Relaxed structures: P63/mmc Lu(0001) on Pm-3m MgAu(111)

7 cells of Lu(0001) on 4 of MgAu(111), with [1-540] along [10-1]; the film is strained by −0.6% and −0.6% in the plane and +0.5% along its normal. The learned potential PET-MAD placed the film on the substrate, for up to three pairs of terminations. DFT then relaxed up to 6 Å on each side of the interface, with the rest of the substrate held and the rest of the film rigid, and the same atoms of each slab alone.

The interface (Au28Lu35Mg28), relaxed in r2SCAN+rVV10:
91
Lattice="9.2018 0 0 -4.6009 7.969 0 0 0 38.4" pbc="T T F"
Mg -0.001 2.656 6.751
Mg 4.6 2.656 6.751
Mg -2.301 6.64 6.751
Mg 2.3 6.64 6.751
Au 2.303 1.327 7.614
Au 6.903 1.327 7.614
Au 0.002 5.312 7.614
Au 4.603 5.312 7.614
Mg -0.001 0 8.502
Mg 4.6 0 8.502
Mg -2.301 3.984 8.502
Mg 2.3 3.984 8.502
Au -0.002 2.655 9.543
Au 4.599 2.655 9.543
Au -2.302 6.639 9.543
Au 2.299 6.639 9.543
Mg 2.301 1.327 10.424
Mg 6.902 1.327 10.424
Mg 0.001 5.312 10.424
Mg 4.602 5.312 10.424
Au 2.299 3.983 11.356
Au 6.9 3.983 11.356
Au -0.001 7.968 11.356
Au 4.6 7.968 11.356
Mg 0 2.656 12.316
Mg 4.601 2.656 12.316
Mg -2.3 6.641 12.316
Mg 2.3 6.641 12.316
Au 2.3 1.328 13.255
Au 6.901 1.328 13.255
Au 0 5.313 13.255
Au 4.601 5.313 13.255
Mg 0.006 0.012 14.194
Mg 2.307 3.985 14.201
Mg 6.897 3.988 14.185
Mg 0.012 7.96 14.19
Au 4.614 2.633 15.148
Au 0.007 2.686 15.163
Au -2.282 6.638 15.199
Au 2.347 6.63 15.162
Mg 2.256 1.327 16.035
Mg 4.649 5.268 16.041
Mg 0.025 5.36 16.044
Mg 6.919 1.32 16.05
Au 4.532 0.16 16.952
Au -2.156 3.978 16.952
Au 2.292 3.999 17.044
Au 4.522 7.827 16.97
Mg 0.176 2.308 17.964
Mg 4.799 2.99 17.953
Mg 1.876 6.651 17.981
Mg -2.28 6.655 18.069
Au 6.877 1.327 18.898
Au 2.795 1.487 18.867
Au -0.179 4.788 18.881
Au 4.224 5.697 18.87
Lu 2.293 3.986 20.28
Lu 4.911 1.688 20.916
Lu -0.967 2.812 20.937
Lu 5.827 5.006 20.923
Lu 2.976 7.39 20.916
Lu 1.482 0.417 20.962
Lu -0.325 6.435 21.001
Lu 2.938 2.06 23.603
Lu 0.397 4.354 23.601
Lu 3.651 5.415 23.568
Lu -0.309 0.902 23.663
Lu 6.281 3.181 23.65
Lu -2.277 6.597 23.665
Lu 1.027 7.764 23.667
Lu 1.668 0.539 26.345
Lu 4.954 1.677 26.345
Lu -0.961 2.816 26.345
Lu 2.325 3.954 26.345
Lu 5.611 5.093 26.345
Lu -0.304 6.231 26.345
Lu 2.982 7.37 26.345
Lu -0.306 0.914 29.07
Lu 2.98 2.053 29.07
Lu 6.266 3.191 29.07
Lu 0.351 4.33 29.07
Lu 3.638 5.468 29.07
Lu -2.278 6.606 29.07
Lu 1.008 7.745 29.07
Lu 1.667 0.525 31.714
Lu 4.953 1.663 31.714
Lu -0.962 2.802 31.714
Lu 2.324 3.94 31.714
Lu 5.61 5.078 31.714
Lu -0.305 6.217 31.714
Lu 2.981 7.355 31.714

The strained slab of P63/mmc Lu(0001) alone (Lu35), relaxed in r2SCAN+rVV10:
35
Lattice="9.2018 0 0 -4.6009 7.969 0 0 0 24" pbc="T T F"
Lu 1.684 0.546 6.526
Lu 4.97 1.684 6.526
Lu -0.945 2.822 6.526
Lu 2.341 3.961 6.526
Lu 5.628 5.099 6.526
Lu -0.288 6.238 6.526
Lu 2.999 7.376 6.526
Lu -0.294 0.907 9.243
Lu 2.993 2.046 9.243
Lu 6.279 3.184 9.243
Lu 0.364 4.323 9.243
Lu 3.65 5.461 9.243
Lu -2.266 6.6 9.243
Lu 1.021 7.738 9.243
Lu 1.676 0.537 12
Lu 4.963 1.675 12
Lu -0.953 2.814 12
Lu 2.334 3.952 12
Lu 5.62 5.091 12
Lu -0.295 6.229 12
Lu 2.991 7.368 12
Lu -0.297 0.912 14.726
Lu 2.989 2.051 14.726
Lu 6.275 3.189 14.726
Lu 0.36 4.328 14.726
Lu 3.646 5.466 14.726
Lu -2.269 6.604 14.726
Lu 1.017 7.743 14.726
Lu 1.676 0.523 17.37
Lu 4.962 1.661 17.37
Lu -0.953 2.8 17.37
Lu 2.333 3.938 17.37
Lu 5.619 5.076 17.37
Lu -0.296 6.215 17.37
Lu 2.99 7.353 17.37

The interface (Au28Lu35Mg28), relaxed in r2SCAN+rVV10:
91
Lattice="9.2018 0 0 -4.6009 7.969 0 0 0 38.4" pbc="T T F"
Au 2.302 1.326 6.744
Au 6.903 1.326 6.744
Au 0.001 5.311 6.744
Au 4.602 5.311 6.744
Mg 0.001 -0.001 7.36
Mg 4.602 -0.001 7.36
Mg -2.299 3.984 7.36
Mg 2.302 3.984 7.36
Au 0.001 2.657 8.216
Au 4.601 2.657 8.216
Au -2.3 6.641 8.216
Au 2.301 6.641 8.216
Mg 2.301 1.328 9.348
Mg 6.902 1.328 9.348
Mg 0 5.313 9.348
Mg 4.601 5.313 9.348
Au 0 -0.001 10.224
Au 4.601 -0.001 10.224
Au -2.3 3.984 10.224
Au 2.301 3.984 10.224
Mg 0.001 2.656 11.123
Mg 4.602 2.656 11.123
Mg -2.3 6.641 11.123
Mg 2.301 6.641 11.123
Au 2.3 1.328 12.096
Au 6.901 1.328 12.096
Au 0 5.313 12.096
Au 4.601 5.313 12.096
Mg 0 0 13.036
Mg 4.601 0 13.036
Mg -2.3 3.985 13.036
Mg 2.3 3.985 13.036
Au 4.587 2.676 13.948
Au -2.312 6.639 13.944
Au 2.297 6.646 13.947
Au -0.005 2.658 13.981
Mg 2.279 1.349 14.963
Mg 6.87 1.344 14.968
Mg -0.036 5.326 14.956
Mg 4.574 5.34 14.963
Au 0.034 0.049 15.797
Au 4.556 0.021 15.792
Au 6.813 3.938 15.795
Au 2.216 4.084 15.788
Mg 4.355 2.706 16.747
Mg -2.229 6.461 16.735
Mg 2.395 6.829 16.732
Mg -0.017 2.683 16.841
Mg 4.584 0.016 18.444
Mg 0.68 0.077 18.39
Mg 6.593 3.358 18.392
Mg 1.927 4.563 18.384
Au 7.319 0.808 18.728
Au 2.513 1.982 18.735
Au -0.661 5.187 18.692
Au 4.619 5.348 18.654
Lu -0.003 2.675 20.448
Lu 3.502 3.696 20.845
Lu -2.608 5.186 20.844
Lu 3.745 7.116 20.866
Lu 0.619 6.071 21.048
Lu 2.631 0.454 21.08
Lu 5.955 1.495 21.065
Lu 0.591 0.768 23.596
Lu 7.287 3.1 23.582
Lu 1.358 4.116 23.578
Lu 3.966 1.903 23.722
Lu 4.618 5.31 23.684
Lu -1.313 6.465 23.723
Lu 1.98 7.577 23.723
Lu 2.651 0.396 26.372
Lu 5.938 1.534 26.372
Lu 0.022 2.673 26.372
Lu 3.309 3.811 26.372
Lu -2.607 4.949 26.372
Lu 0.68 6.088 26.372
Lu 3.966 7.226 26.372
Lu 0.677 0.771 29.098
Lu 3.964 1.909 29.098
Lu 7.25 3.048 29.098
Lu 1.335 4.186 29.098
Lu 4.621 5.325 29.098
Lu -1.294 6.463 29.098
Lu 1.992 7.602 29.098
Lu 2.65 0.382 31.742
Lu 5.937 1.52 31.742
Lu 0.021 2.658 31.742
Lu 3.308 3.797 31.742
Lu -2.608 4.935 31.742
Lu 0.679 6.074 31.742
Lu 3.965 7.212 31.742
